Relaxed crystal structures

Ca5Pb3 (P63/mcm), relaxed in r2SCAN:
{"group": "P6_3/mcm", "cell": {"a": 9.422, "c": 6.905}, "sites": [["Ca", "4d", "1/3", "2/3", 0], ["Ca", "6g", 0.272, 0, 0.25], ["Pb", "6g", 0.6162, 0, 0.25]]}

Ca2HgPb (Fm-3m), relaxed in r2SCAN:
{"group": "Fm-3m", "cell": {"a": 7.699}, "sites": [["Ca", "8c", 0.25, 0.25, 0.25], ["Pb", "4a", 0, 0, 0], ["Hg", "4b", 0.5, 0.5, 0.5]]}

Ca5MgPb3 (P3m1), relaxed in r2SCAN:
{"group": "P3m1", "cell": {"a": 5.279, "c": 12.953}, "sites": [["Pb", "1a", 0, 0, 0], ["Pb", "1c", "2/3", "1/3", 0.3241], ["Pb", "1b", "1/3", "2/3", 0.6657], ["Mg", "1c", "2/3", "1/3", 0.0856], ["Ca", "1a", 0, 0, 0.2403], ["Ca", "1a", 0, 0, 0.7473], ["Ca", "1c", "2/3", "1/3", 0.5775], ["Ca", "1b", "1/3", "2/3", 0.927], ["Ca", "1b", "1/3", "2/3", 0.4113]]}

Ca5ZnPb3 (P63/mcm), relaxed in r2SCAN:
{"group": "P6_3/mcm", "cell": {"a": 9.487, "c": 6.855}, "sites": [["Ca", "4d", "1/3", "2/3", 0], ["Ca", "6g", 0.2716, 0, 0.25], ["Pb", "6g", 0.6152, 0, 0.25], ["Zn", "2b", 0, 0, 0]]}
